Relaxed structures from a DFT study of Ru at the Σ9 (111)/(-1-15)[1-10] asymmetric tilt grain boundary in fcc Cu

They can include metastable forms and reference structures, such as a clean host or a free molecule. Learned potentials proposed many of the starting structures, and made any amorphous part.

A slab (Cu215Ru), relaxed in r2SCAN with the first 36 atoms held:
216
Lattice="7.5851 0 0 0 13.1378 0 0 0 36.36" pbc="T T F"
Cu 0.634 2.524 16.839
Cu 3.162 2.524 16.839
Cu 5.69 2.524 16.839
Cu 1.898 9.424 17.022
Cu 4.426 9.424 17.022
Cu 6.955 9.424 17.022
Cu 0.634 4.901 17.358
Cu 3.162 4.901 17.358
Cu 5.69 4.901 17.358
Cu 0.634 11.555 17.568
Cu 3.162 11.555 17.568
Cu 5.69 11.555 17.568
Cu 1.898 0.599 17.704
Cu 4.426 0.599 17.704
Cu 6.955 0.599 17.704
Cu 0.634 7.413 17.713
Cu 3.162 7.413 17.713
Cu 5.69 7.413 17.713
Cu 1.898 3.541 19.184
Cu 4.426 3.541 19.184
Cu 6.955 3.541 19.184
Cu 0.634 10.026 19.457
Cu 3.162 10.026 19.457
Cu 5.69 10.026 19.457
Cu 0.634 1.389 19.61
Cu 3.162 1.389 19.61
Cu 5.69 1.389 19.61
Cu 0.634 5.734 19.612
Cu 3.162 5.734 19.612
Cu 5.69 5.734 19.612
Cu 1.898 12.249 19.642
Cu 4.426 12.249 19.642
Cu 6.955 12.249 19.642
Cu 1.898 7.91 19.709
Cu 4.426 7.91 19.709
Cu 6.955 7.91 19.709
Cu 1.952 11.874 6.404
Cu 6.936 11.876 6.403
Cu 0.65 5.728 6.529
Cu 3.179 5.725 6.534
Cu 5.706 5.727 6.533
Cu 4.446 11.889 6.477
Cu 1.912 7.93 6.805
Cu 4.442 7.928 6.807
Cu 6.975 7.932 6.804
Cu 4.444 1.25 7.034
Cu 1.936 1.288 7.012
Cu 6.953 1.289 7.011
Cu 1.914 3.785 7.616
Cu 4.441 3.757 7.594
Cu 6.967 3.786 7.617
Cu 3.189 10.047 7.562
Cu 5.701 10.044 7.56
Cu 0.652 10.074 7.577
Ru 0.65 12.682 8.315
Cu 3.193 12.693 8.383
Cu 5.695 12.698 8.383
Cu 1.914 6.165 8.544
Cu 4.442 6.157 8.546
Cu 6.971 6.167 8.544
Cu 3.179 2.05 9.005
Cu 5.703 2.049 9.006
Cu 0.648 2.054 9.011
Cu 1.916 8.554 9.148
Cu 6.972 8.553 9.147
Cu 4.444 8.555 9.156
Cu 6.955 10.948 9.695
Cu 1.924 10.95 9.696
Cu 4.44 10.963 9.688
Cu 0.648 4.42 9.775
Cu 3.176 4.413 9.772
Cu 5.706 4.413 9.773
Cu 1.918 0.311 10.43
Cu 4.439 0.307 10.422
Cu 6.962 0.308 10.432
Cu 0.649 6.886 10.576
Cu 3.177 6.884 10.573
Cu 5.707 6.884 10.573
Cu 1.911 2.716 11.115
Cu 4.438 2.712 11.111
Cu 6.967 2.715 11.114
Cu 0.647 9.297 11.182
Cu 3.177 9.293 11.185
Cu 5.702 9.294 11.185
Cu 0.644 11.709 11.749
Cu 1.91 5.147 11.834
Cu 4.437 5.148 11.832
Cu 6.963 5.147 11.834
Cu 3.172 11.705 11.754
Cu 5.699 11.706 11.755
Cu 0.643 1.033 12.508
Cu 3.173 1.032 12.509
Cu 5.699 1.032 12.509
Cu 1.909 7.621 12.656
Cu 4.437 7.618 12.66
Cu 6.966 7.622 12.657
Cu 3.172 3.449 13.184
Cu 5.696 3.449 13.184
Cu 0.642 3.453 13.187
Cu 1.904 10.013 13.231
Cu 4.433 10.011 13.236
Cu 6.961 10.013 13.231
Cu 1.902 12.433 13.773
Cu 4.431 12.433 13.773
Cu 6.96 12.433 13.773
Cu 0.639 5.857 13.87
Cu 3.167 5.853 13.872
Cu 5.698 5.854 13.872
Cu 1.904 1.811 14.595
Cu 4.433 1.812 14.6
Cu 6.961 1.811 14.595
Cu 0.639 8.384 14.806
Cu 3.166 8.385 14.807
Cu 5.698 8.385 14.807
Cu 1.902 4.141 15.293
Cu 4.43 4.142 15.293
Cu 6.958 4.141 15.294
Cu 0.632 10.785 15.258
Cu 3.16 10.785 15.259
Cu 5.688 10.785 15.259
Cu 0.638 0.058 15.726
Cu 3.166 0.057 15.726
Cu 5.695 0.057 15.726
Cu 1.899 6.534 15.862
Cu 4.428 6.535 15.861
Cu 6.957 6.534 15.862
Cu 0.64 2.892 21.509
Cu 3.169 2.891 21.513
Cu 5.697 2.891 21.512
Cu 1.903 0.658 21.645
Cu 4.432 0.658 21.645
Cu 6.961 0.658 21.645
Cu 1.904 5.021 21.62
Cu 4.432 5.021 21.619
Cu 6.96 5.021 21.62
Cu 1.905 9.425 21.642
Cu 4.434 9.425 21.643
Cu 6.962 9.425 21.642
Cu 0.639 7.206 21.716
Cu 3.168 7.205 21.715
Cu 5.696 7.205 21.715
Cu 0.64 11.579 21.662
Cu 3.168 11.578 21.663
Cu 5.697 11.578 21.663
Cu 1.912 2.144 23.637
Cu 4.441 2.143 23.638
Cu 6.97 2.144 23.637
Cu 0.647 4.31 23.671
Cu 3.175 4.31 23.671
Cu 5.703 4.31 23.671
Cu 1.91 6.488 23.739
Cu 4.439 6.488 23.738
Cu 6.967 6.488 23.739
Cu 0.647 8.693 23.722
Cu 3.176 8.693 23.722
Cu 5.705 8.693 23.722
Cu 1.911 10.878 23.722
Cu 4.44 10.878 23.723
Cu 6.968 10.878 23.722
Cu 0.648 13.073 23.699
Cu 3.176 13.073 23.697
Cu 5.705 13.073 23.697
Cu 0.647 1.406 25.728
Cu 3.175 1.406 25.727
Cu 5.704 1.406 25.727
Cu 1.911 3.588 25.738
Cu 4.439 3.588 25.738
Cu 6.967 3.588 25.738
Cu 0.647 5.766 25.781
Cu 3.175 5.766 25.781
Cu 5.703 5.766 25.782
Cu 1.911 7.961 25.786
Cu 4.44 7.961 25.785
Cu 6.968 7.961 25.786
Cu 0.646 10.153 25.784
Cu 3.174 10.153 25.783
Cu 5.703 10.153 25.783
Cu 1.91 12.348 25.767
Cu 4.439 12.348 25.767
Cu 6.967 12.348 25.767
Cu 1.921 0.681 27.8
Cu 4.449 0.681 27.8
Cu 6.977 0.681 27.8
Cu 0.656 2.865 27.798
Cu 3.184 2.865 27.799
Cu 5.713 2.865 27.799
Cu 1.92 5.047 27.828
Cu 4.449 5.047 27.828
Cu 6.977 5.047 27.828
Cu 0.657 7.238 27.841
Cu 3.185 7.238 27.84
Cu 5.713 7.238 27.84
Cu 1.92 9.43 27.84
Cu 4.448 9.43 27.839
Cu 6.977 9.43 27.84
Cu 0.656 11.623 27.826
Cu 3.185 11.623 27.826
Cu 5.713 11.623 27.826
Cu 1.925 2.138 29.845
Cu 4.453 2.138 29.845
Cu 6.981 2.138 29.845
Cu 0.66 4.32 29.863
Cu 3.188 4.32 29.863
Cu 5.716 4.32 29.863
Cu 1.925 6.51 29.879
Cu 4.453 6.51 29.879
Cu 6.981 6.51 29.88
Cu 0.66 8.703 29.882
Cu 3.188 8.703 29.882
Cu 5.716 8.703 29.882
Cu 1.924 10.898 29.871
Cu 4.453 10.898 29.872
Cu 6.981 10.898 29.871
Cu 0.661 13.091 29.851
Cu 3.189 13.091 29.85
Cu 5.718 13.091 29.85

A slab (Cu215Ru), relaxed in r2SCAN with the first 36 atoms held:
216
Lattice="7.5851 0 0 0 13.1378 0 0 0 36.36" pbc="T T F"
Cu 0.634 2.524 16.839
Cu 3.162 2.524 16.839
Cu 5.69 2.524 16.839
Cu 1.898 9.424 17.022
Cu 4.426 9.424 17.022
Cu 6.955 9.424 17.022
Cu 0.634 4.901 17.358
Cu 3.162 4.901 17.358
Cu 5.69 4.901 17.358
Cu 0.634 11.555 17.568
Cu 3.162 11.555 17.568
Cu 5.69 11.555 17.568
Cu 1.898 0.599 17.704
Cu 4.426 0.599 17.704
Cu 6.955 0.599 17.704
Cu 0.634 7.413 17.713
Cu 3.162 7.413 17.713
Cu 5.69 7.413 17.713
Cu 1.898 3.541 19.184
Cu 4.426 3.541 19.184
Cu 6.955 3.541 19.184
Cu 0.634 10.026 19.457
Cu 3.162 10.026 19.457
Cu 5.69 10.026 19.457
Cu 0.634 1.389 19.61
Cu 3.162 1.389 19.61
Cu 5.69 1.389 19.61
Cu 0.634 5.734 19.612
Cu 3.162 5.734 19.612
Cu 5.69 5.734 19.612
Cu 1.898 12.249 19.642
Cu 4.426 12.249 19.642
Cu 6.955 12.249 19.642
Cu 1.898 7.91 19.709
Cu 4.426 7.91 19.709
Cu 6.955 7.91 19.709
Cu 0.651 5.728 6.536
Cu 3.179 5.728 6.536
Cu 5.708 5.728 6.536
Cu 1.917 11.899 6.5
Cu 4.445 11.899 6.5
Cu 6.973 11.899 6.5
Cu 1.913 7.932 6.805
Cu 4.441 7.932 6.805
Cu 6.97 7.932 6.805
Cu 1.918 1.252 7.047
Cu 4.447 1.252 7.047
Cu 6.975 1.252 7.047
Cu 1.914 3.771 7.613
Cu 4.442 3.771 7.613
Cu 6.97 3.771 7.613
Cu 0.653 10.051 7.574
Cu 3.181 10.051 7.574
Cu 5.71 10.051 7.574
Cu 0.652 12.704 8.397
Cu 3.18 12.704 8.397
Cu 5.708 12.704 8.398
Cu 1.915 6.164 8.545
Cu 4.444 6.164 8.546
Cu 6.972 6.164 8.546
Cu 0.651 2.051 9.014
Cu 3.179 2.051 9.014
Cu 5.708 2.051 9.014
Cu 1.918 8.556 9.154
Cu 4.446 8.556 9.154
Cu 6.974 8.556 9.154
Cu 1.913 10.964 9.688
Cu 4.441 10.964 9.688
Cu 6.97 10.964 9.688
Cu 0.649 4.418 9.777
Cu 3.176 4.418 9.777
Cu 5.705 4.418 9.777
Cu 1.912 0.306 10.431
Cu 4.441 0.307 10.43
Cu 6.969 0.307 10.43
Cu 0.65 6.886 10.574
Cu 3.178 6.886 10.574
Cu 5.706 6.887 10.574
Cu 1.91 2.713 11.117
Cu 4.438 2.714 11.117
Cu 6.966 2.714 11.117
Cu 0.647 9.298 11.183
Cu 3.175 9.298 11.183
Cu 5.704 9.298 11.183
Cu 1.907 5.148 11.834
Cu 4.436 5.148 11.834
Cu 6.964 5.148 11.834
Cu 0.642 11.706 11.753
Cu 3.171 11.706 11.753
Cu 5.699 11.707 11.753
Cu 0.642 1.032 12.511
Cu 3.171 1.032 12.511
Cu 5.699 1.032 12.51
Cu 1.908 7.621 12.657
Cu 4.436 7.622 12.656
Cu 6.965 7.622 12.656
Cu 0.641 3.452 13.186
Cu 3.169 3.452 13.186
Cu 5.697 3.453 13.186
Cu 1.904 10.011 13.232
Cu 4.432 10.011 13.233
Cu 6.96 10.011 13.233
Cu 1.901 12.433 13.775
Cu 4.43 12.432 13.775
Cu 6.958 12.432 13.775
Cu 0.639 5.856 13.872
Cu 3.168 5.856 13.872
Cu 5.696 5.856 13.871
Cu 1.904 1.812 14.596
Cu 4.432 1.812 14.595
Cu 6.96 1.812 14.595
Cu 0.639 8.385 14.808
Cu 3.168 8.385 14.808
Cu 5.696 8.384 14.807
Cu 1.901 4.142 15.294
Cu 4.429 4.142 15.295
Cu 6.958 4.142 15.295
Cu 0.632 10.785 15.259
Cu 3.16 10.785 15.258
Cu 5.689 10.785 15.259
Cu 0.637 0.059 15.727
Cu 3.166 0.059 15.727
Cu 5.695 0.058 15.726
Cu 1.9 6.535 15.862
Cu 4.429 6.535 15.861
Cu 6.957 6.534 15.862
Cu 0.641 2.895 21.509
Cu 3.168 2.894 21.509
Cu 5.698 2.896 21.505
Cu 1.904 0.659 21.644
Cu 4.433 0.66 21.645
Cu 6.96 0.66 21.645
Cu 1.904 5.025 21.622
Cu 4.431 5.024 21.622
Cu 6.961 5.024 21.621
Cu 1.905 9.425 21.639
Cu 4.433 9.429 21.643
Cu 6.962 9.429 21.643
Cu 0.639 7.208 21.716
Cu 3.168 7.208 21.716
Cu 5.696 7.209 21.716
Cu 0.64 11.581 21.663
Cu 3.168 11.581 21.663
Cu 5.697 11.581 21.666
Cu 1.914 2.147 23.634
Cu 4.443 2.149 23.633
Cu 6.97 2.148 23.634
Cu 0.649 4.311 23.672
Cu 3.175 4.311 23.671
Cu 5.705 4.315 23.67
Cu 1.911 6.49 23.739
Cu 4.439 6.491 23.739
Cu 6.968 6.492 23.739
Cu 0.648 8.695 23.722
Cu 3.178 8.695 23.723
Cu 5.705 8.699 23.725
Cu 1.911 10.877 23.719
Cu 4.439 10.883 23.727
Cu 6.968 10.883 23.727
Cu 0.647 13.075 23.698
Cu 3.177 13.075 23.697
Cu 5.704 13.076 23.701
Cu 0.645 1.415 25.719
Cu 3.182 1.415 25.717
Cu 5.706 1.414 25.722
Cu 1.912 3.593 25.739
Cu 4.441 3.597 25.734
Cu 6.968 3.597 25.734
Cu 0.648 5.77 25.784
Cu 3.176 5.769 25.784
Cu 5.704 5.774 25.782
Cu 1.913 7.962 25.785
Cu 4.442 7.964 25.789
Cu 6.97 7.964 25.789
Cu 0.648 10.152 25.782
Cu 3.179 10.153 25.782
Cu 5.707 10.16 25.789
Cu 1.913 12.341 25.759
Cu 4.443 12.352 25.771
Cu 6.969 12.354 25.771
Cu 4.473 0.684 27.801
Cu 6.957 0.686 27.803
Cu 0.642 2.898 27.805
Cu 3.195 2.9 27.803
Cu 5.711 2.877 27.793
Cu 1.917 5.056 27.834
Cu 4.448 5.06 27.829
Cu 6.973 5.06 27.829
Cu 0.656 7.242 27.844
Cu 3.183 7.241 27.844
Cu 5.713 7.244 27.846
Cu 1.92 9.427 27.838
Cu 4.451 9.428 27.845
Cu 6.974 9.429 27.844
Cu 0.643 11.603 27.834
Cu 3.197 11.602 27.835
Cu 5.712 11.624 27.836
Ru 1.923 0.689 27.854
Cu 4.458 2.146 29.847
Cu 6.968 2.147 29.848
Cu 1.921 2.176 29.889
Cu 0.655 4.339 29.876
Cu 3.186 4.34 29.875
Cu 5.713 4.324 29.862
Cu 1.922 6.518 29.888
Cu 4.452 6.516 29.882
Cu 6.978 6.517 29.882
Cu 0.66 8.708 29.885
Cu 3.186 8.707 29.885
Cu 5.715 8.701 29.891
Cu 1.922 10.887 29.878
Cu 4.458 10.892 29.889
Cu 6.971 10.891 29.888
Cu 0.635 13.079 29.895
Cu 3.209 13.079 29.896
Cu 5.714 13.084 29.867

A slab (Cu215Ru, net moment 0.9 μB), relaxed in r2SCAN with the first 36 atoms held:
216
Lattice="7.5851 0 0 0 13.1378 0 0 0 36.36" pbc="T T F"
Cu 0.634 2.524 16.839
Cu 3.162 2.524 16.839
Cu 5.69 2.524 16.839
Cu 1.898 9.424 17.022
Cu 4.426 9.424 17.022
Cu 6.955 9.424 17.022
Cu 0.634 4.901 17.358
Cu 3.162 4.901 17.358
Cu 5.69 4.901 17.358
Cu 0.634 11.555 17.568
Cu 3.162 11.555 17.568
Cu 5.69 11.555 17.568
Cu 1.898 0.599 17.704
Cu 4.426 0.599 17.704
Cu 6.955 0.599 17.704
Cu 0.634 7.413 17.713
Cu 3.162 7.413 17.713
Cu 5.69 7.413 17.713
Cu 1.898 3.541 19.184
Cu 4.426 3.541 19.184
Cu 6.955 3.541 19.184
Cu 0.634 10.026 19.457
Cu 3.162 10.026 19.457
Cu 5.69 10.026 19.457
Cu 0.634 1.389 19.61
Cu 3.162 1.389 19.61
Cu 5.69 1.389 19.61
Cu 0.634 5.734 19.612
Cu 3.162 5.734 19.612
Cu 5.69 5.734 19.612
Cu 1.898 12.249 19.642
Cu 4.426 12.249 19.642
Cu 6.955 12.249 19.642
Cu 1.898 7.91 19.709
Cu 4.426 7.91 19.709
Cu 6.955 7.91 19.709
Cu 0.651 5.728 6.536
Cu 3.179 5.728 6.536
Cu 5.707 5.728 6.536
Cu 1.917 11.898 6.5
Cu 4.445 11.898 6.5
Cu 6.973 11.898 6.5
Cu 1.913 7.931 6.805
Cu 4.441 7.931 6.805
Cu 6.97 7.931 6.805
Cu 1.918 1.252 7.047
Cu 4.447 1.252 7.047
Cu 6.975 1.252 7.047
Cu 1.914 3.771 7.613
Cu 4.442 3.77 7.612
Cu 6.97 3.77 7.613
Cu 0.653 10.05 7.573
Cu 3.182 10.05 7.573
Cu 5.71 10.05 7.573
Cu 0.652 12.704 8.397
Cu 3.18 12.704 8.398
Cu 5.708 12.704 8.398
Cu 1.915 6.164 8.546
Cu 4.444 6.164 8.545
Cu 6.972 6.164 8.546
Cu 0.651 2.051 9.014
Cu 3.179 2.051 9.014
Cu 5.707 2.051 9.014
Cu 1.918 8.555 9.154
Cu 4.446 8.555 9.154
Cu 6.974 8.555 9.154
Cu 1.913 10.964 9.688
Cu 4.442 10.964 9.688
Cu 6.97 10.964 9.688
Cu 0.648 4.417 9.777
Cu 3.177 4.418 9.777
Cu 5.705 4.418 9.777
Cu 1.912 0.306 10.43
Cu 4.441 0.306 10.43
Cu 6.969 0.306 10.43
Cu 0.649 6.886 10.574
Cu 3.178 6.886 10.574
Cu 5.706 6.886 10.574
Cu 1.91 2.713 11.117
Cu 4.438 2.713 11.117
Cu 6.966 2.713 11.117
Cu 0.647 9.297 11.183
Cu 3.175 9.297 11.183
Cu 5.704 9.298 11.184
Cu 1.907 5.148 11.834
Cu 4.436 5.148 11.834
Cu 6.964 5.148 11.834
Cu 0.642 11.706 11.753
Cu 3.171 11.706 11.753
Cu 5.699 11.706 11.753
Cu 0.642 1.031 12.51
Cu 3.17 1.031 12.51
Cu 5.699 1.031 12.511
Cu 1.908 7.621 12.656
Cu 4.437 7.622 12.657
Cu 6.965 7.621 12.656
Cu 0.64 3.452 13.185
Cu 3.169 3.452 13.186
Cu 5.698 3.452 13.186
Cu 1.904 10.011 13.233
Cu 4.432 10.012 13.233
Cu 6.961 10.011 13.233
Cu 1.901 12.432 13.775
Cu 4.43 12.432 13.775
Cu 6.959 12.432 13.775
Cu 0.639 5.856 13.873
Cu 3.167 5.856 13.872
Cu 5.696 5.856 13.872
Cu 1.903 1.812 14.595
Cu 4.432 1.811 14.595
Cu 6.96 1.812 14.596
Cu 0.64 8.384 14.806
Cu 3.168 8.385 14.809
Cu 5.697 8.385 14.809
Cu 1.901 4.142 15.294
Cu 4.429 4.142 15.294
Cu 6.957 4.142 15.295
Cu 0.632 10.785 15.259
Cu 3.16 10.785 15.259
Cu 5.689 10.785 15.259
Cu 0.637 0.059 15.726
Cu 3.166 0.059 15.726
Cu 5.694 0.059 15.726
Cu 1.9 6.535 15.862
Cu 4.429 6.534 15.862
Cu 6.957 6.535 15.862
Cu 0.638 2.89 21.511
Cu 3.167 2.89 21.513
Cu 5.695 2.89 21.513
Cu 1.903 0.658 21.646
Cu 4.43 0.657 21.647
Cu 6.959 0.658 21.646
Cu 1.902 5.02 21.62
Cu 4.431 5.019 21.62
Cu 6.959 5.02 21.62
Cu 1.904 9.425 21.641
Cu 4.432 9.425 21.641
Cu 6.959 9.424 21.641
Cu 0.638 7.204 21.714
Cu 3.167 7.204 21.716
Cu 5.694 7.204 21.716
Cu 0.639 11.579 21.663
Cu 3.166 11.578 21.66
Cu 5.697 11.579 21.661
Cu 1.911 2.142 23.64
Cu 4.44 2.143 23.64
Cu 6.968 2.143 23.639
Cu 0.646 4.306 23.669
Cu 3.174 4.31 23.673
Cu 5.703 4.31 23.672
Cu 1.91 6.486 23.736
Cu 4.438 6.486 23.741
Cu 6.966 6.486 23.737
Cu 0.647 8.692 23.717
Cu 3.178 8.693 23.721
Cu 5.7 8.693 23.722
Cu 1.911 10.878 23.72
Cu 4.439 10.881 23.716
Cu 6.966 10.878 23.72
Cu 0.646 13.073 23.7
Cu 3.174 13.071 23.701
Cu 5.704 13.072 23.7
Cu 0.647 1.407 25.73
Cu 3.174 1.406 25.728
Cu 5.705 1.407 25.728
Cu 1.912 3.588 25.74
Cu 4.439 3.593 25.739
Cu 6.967 3.588 25.739
Cu 0.647 5.765 25.778
Cu 3.174 5.77 25.788
Cu 5.705 5.77 25.788
Cu 1.915 7.96 25.774
Cu 4.44 7.961 25.794
Cu 6.965 7.96 25.774
Cu 0.648 10.155 25.771
Cu 3.179 10.156 25.779
Cu 5.701 10.156 25.78
Cu 1.91 12.345 25.771
Cu 4.44 12.35 25.769
Cu 6.969 12.346 25.773
Cu 1.917 0.676 27.803
Cu 4.446 0.681 27.801
Cu 6.976 0.677 27.803
Cu 0.653 2.864 27.8
Cu 3.181 2.865 27.797
Cu 5.71 2.865 27.797
Cu 1.918 5.047 27.831
Cu 6.975 5.047 27.832
Cu 4.446 5.053 27.833
Cu 0.655 7.23 27.823
Cu 1.923 9.434 27.82
Cu 4.447 9.43 27.847
Cu 6.969 9.434 27.821
Cu 0.653 11.616 27.836
Cu 3.182 11.623 27.832
Cu 5.71 11.622 27.832
Cu 3.182 7.242 27.853
Cu 5.714 7.242 27.854
Cu 1.921 2.136 29.845
Cu 4.449 2.137 29.846
Cu 6.978 2.136 29.846
Cu 0.657 4.314 29.869
Cu 3.189 4.311 29.864
Cu 5.71 4.311 29.863
Cu 1.926 6.489 29.907
Cu 4.45 6.509 29.89
Cu 6.972 6.487 29.908
Ru 0.653 8.701 29.882
Cu 3.194 8.708 29.907
Cu 5.699 8.708 29.909
Cu 1.931 10.913 29.899
Cu 4.449 10.903 29.884
Cu 6.966 10.913 29.901
Cu 0.656 13.09 29.856
Cu 3.188 13.097 29.852
Cu 5.711 13.099 29.854

A slab (Cu215Ru, net moment 0.4 μB), relaxed in r2SCAN with the first 36 atoms held:
216
Lattice="7.5851 0 0 0 13.1378 0 0 0 36.36" pbc="T T F"
Cu 0.634 2.524 16.839
Cu 3.162 2.524 16.839
Cu 5.69 2.524 16.839
Cu 1.898 9.424 17.022
Cu 4.426 9.424 17.022
Cu 6.955 9.424 17.022
Cu 0.634 4.901 17.358
Cu 3.162 4.901 17.358
Cu 5.69 4.901 17.358
Cu 0.634 11.555 17.568
Cu 3.162 11.555 17.568
Cu 5.69 11.555 17.568
Cu 1.898 0.599 17.704
Cu 4.426 0.599 17.704
Cu 6.955 0.599 17.704
Cu 0.634 7.413 17.713
Cu 3.162 7.413 17.713
Cu 5.69 7.413 17.713
Cu 1.898 3.541 19.184
Cu 4.426 3.541 19.184
Cu 6.955 3.541 19.184
Cu 0.634 10.026 19.457
Cu 3.162 10.026 19.457
Cu 5.69 10.026 19.457
Cu 0.634 1.389 19.61
Cu 3.162 1.389 19.61
Cu 5.69 1.389 19.61
Cu 0.634 5.734 19.612
Cu 3.162 5.734 19.612
Cu 5.69 5.734 19.612
Cu 1.898 12.249 19.642
Cu 4.426 12.249 19.642
Cu 6.955 12.249 19.642
Cu 1.898 7.91 19.709
Cu 4.426 7.91 19.709
Cu 6.955 7.91 19.709
Cu 0.649 5.74 6.528
Cu 3.179 5.734 6.53
Cu 5.705 5.734 6.529
Cu 1.935 11.938 6.453
Cu 4.442 11.909 6.487
Cu 6.948 11.939 6.453
Cu 1.903 7.947 6.789
Cu 4.439 7.929 6.797
Cu 6.977 7.947 6.788
Cu 1.917 1.276 7.04
Cu 4.444 1.251 7.034
Cu 6.97 1.279 7.039
Cu 1.91 3.783 7.611
Cu 4.44 3.77 7.614
Cu 6.97 3.784 7.612
Ru 0.647 10.091 7.564
Cu 3.188 10.051 7.554
Cu 5.693 10.051 7.553
Cu 0.649 12.714 8.382
Cu 3.175 12.712 8.387
Cu 5.709 12.711 8.387
Cu 1.916 6.166 8.542
Cu 4.442 6.163 8.544
Cu 6.969 6.165 8.541
Cu 0.65 2.054 9.012
Cu 3.176 2.051 9.011
Cu 5.708 2.052 9.011
Cu 1.93 8.544 9.163
Cu 6.955 8.542 9.164
Cu 4.442 8.558 9.151
Cu 1.915 10.968 9.683
Cu 4.441 10.965 9.672
Cu 6.968 10.967 9.682
Cu 0.648 4.422 9.776
Cu 3.177 4.417 9.776
Cu 5.705 4.419 9.777
Cu 1.912 0.31 10.427
Cu 4.442 0.308 10.422
Cu 6.971 0.309 10.428
Cu 0.648 6.887 10.574
Cu 3.181 6.882 10.579
Cu 5.7 6.883 10.579
Cu 1.911 2.715 11.116
Cu 4.439 2.712 11.116
Cu 6.967 2.714 11.115
Cu 0.647 9.299 11.18
Cu 3.178 9.297 11.187
Cu 5.701 9.297 11.187
Cu 3.173 11.707 11.745
Cu 5.7 11.707 11.745
Cu 1.908 5.148 11.833
Cu 4.436 5.142 11.84
Cu 6.966 5.148 11.834
Cu 0.644 11.707 11.753
Cu 0.644 1.034 12.51
Cu 3.174 1.03 12.509
Cu 5.698 1.031 12.509
Cu 1.908 7.622 12.655
Cu 4.436 7.622 12.665
Cu 6.965 7.623 12.656
Cu 3.167 3.449 13.186
Cu 5.7 3.45 13.186
Cu 0.641 3.453 13.186
Cu 1.904 10.012 13.231
Cu 4.433 10.015 13.235
Cu 6.962 10.012 13.231
Cu 1.904 12.432 13.772
Cu 4.431 12.434 13.774
Cu 6.959 12.431 13.772
Cu 0.639 5.856 13.873
Cu 3.166 5.855 13.872
Cu 5.697 5.856 13.872
Cu 1.904 1.809 14.595
Cu 4.433 1.813 14.597
Cu 6.961 1.809 14.595
Cu 0.64 8.384 14.808
Cu 3.168 8.387 14.81
Cu 5.696 8.386 14.81
Cu 1.9 4.14 15.295
Cu 4.429 4.142 15.293
Cu 6.957 4.141 15.295
Cu 0.633 10.783 15.259
Cu 3.16 10.786 15.258
Cu 5.692 10.785 15.258
Cu 0.638 0.055 15.725
Cu 3.166 0.059 15.726
Cu 5.695 0.059 15.726
Cu 1.9 6.534 15.861
Cu 4.428 6.533 15.862
Cu 6.957 6.535 15.862
Cu 0.64 2.891 21.512
Cu 3.169 2.891 21.51
Cu 5.697 2.892 21.51
Cu 1.905 0.658 21.645
Cu 4.432 0.658 21.646
Cu 6.96 0.658 21.645
Cu 1.904 5.021 21.62
Cu 4.432 5.022 21.621
Cu 6.961 5.021 21.62
Cu 1.905 9.425 21.642
Cu 4.433 9.425 21.643
Cu 6.962 9.425 21.642
Cu 0.639 7.205 21.716
Cu 3.168 7.206 21.716
Cu 5.696 7.205 21.715
Cu 0.64 11.578 21.662
Cu 3.168 11.579 21.663
Cu 5.697 11.579 21.663
Cu 1.912 2.143 23.638
Cu 4.441 2.144 23.637
Cu 6.969 2.143 23.637
Cu 0.647 4.309 23.671
Cu 3.175 4.309 23.67
Cu 5.704 4.309 23.67
Cu 1.91 6.488 23.738
Cu 4.439 6.488 23.739
Cu 6.967 6.488 23.738
Cu 0.648 8.693 23.722
Cu 3.176 8.693 23.723
Cu 5.705 8.693 23.722
Cu 1.911 10.878 23.722
Cu 4.44 10.878 23.722
Cu 6.968 10.878 23.722
Cu 0.647 13.073 23.697
Cu 3.176 13.072 23.699
Cu 5.704 13.072 23.699
Cu 0.647 1.406 25.727
Cu 3.175 1.406 25.727
Cu 5.704 1.406 25.727
Cu 1.911 3.587 25.738
Cu 4.439 3.588 25.738
Cu 6.968 3.587 25.738
Cu 0.647 5.766 25.781
Cu 3.175 5.766 25.782
Cu 5.703 5.766 25.782
Cu 1.911 7.961 25.786
Cu 4.439 7.961 25.787
Cu 6.968 7.961 25.786
Cu 0.646 10.153 25.783
Cu 3.175 10.153 25.783
Cu 5.703 10.153 25.783
Cu 1.91 12.348 25.767
Cu 4.439 12.348 25.768
Cu 6.967 12.347 25.767
Cu 1.921 0.68 27.8
Cu 4.449 0.68 27.8
Cu 6.978 0.68 27.8
Cu 0.656 2.865 27.799
Cu 3.184 2.865 27.799
Cu 5.712 2.865 27.799
Cu 1.92 5.047 27.828
Cu 4.449 5.047 27.828
Cu 6.977 5.047 27.828
Cu 0.657 7.238 27.84
Cu 3.185 7.238 27.841
Cu 5.714 7.238 27.841
Cu 1.92 9.429 27.84
Cu 4.448 9.429 27.84
Cu 6.977 9.429 27.84
Cu 0.656 11.622 27.827
Cu 3.184 11.622 27.827
Cu 5.713 11.622 27.827
Cu 1.925 2.137 29.845
Cu 4.453 2.137 29.845
Cu 6.981 2.137 29.846
Cu 0.66 4.32 29.863
Cu 3.188 4.32 29.863
Cu 5.716 4.32 29.863
Cu 1.925 6.509 29.879
Cu 4.453 6.509 29.879
Cu 6.981 6.509 29.879
Cu 0.66 8.702 29.882
Cu 3.188 8.702 29.882
Cu 5.716 8.702 29.882
Cu 1.925 10.897 29.872
Cu 4.453 10.897 29.872
Cu 6.981 10.897 29.872
Cu 0.661 13.09 29.851
Cu 3.189 13.09 29.851
Cu 5.718 13.09 29.851
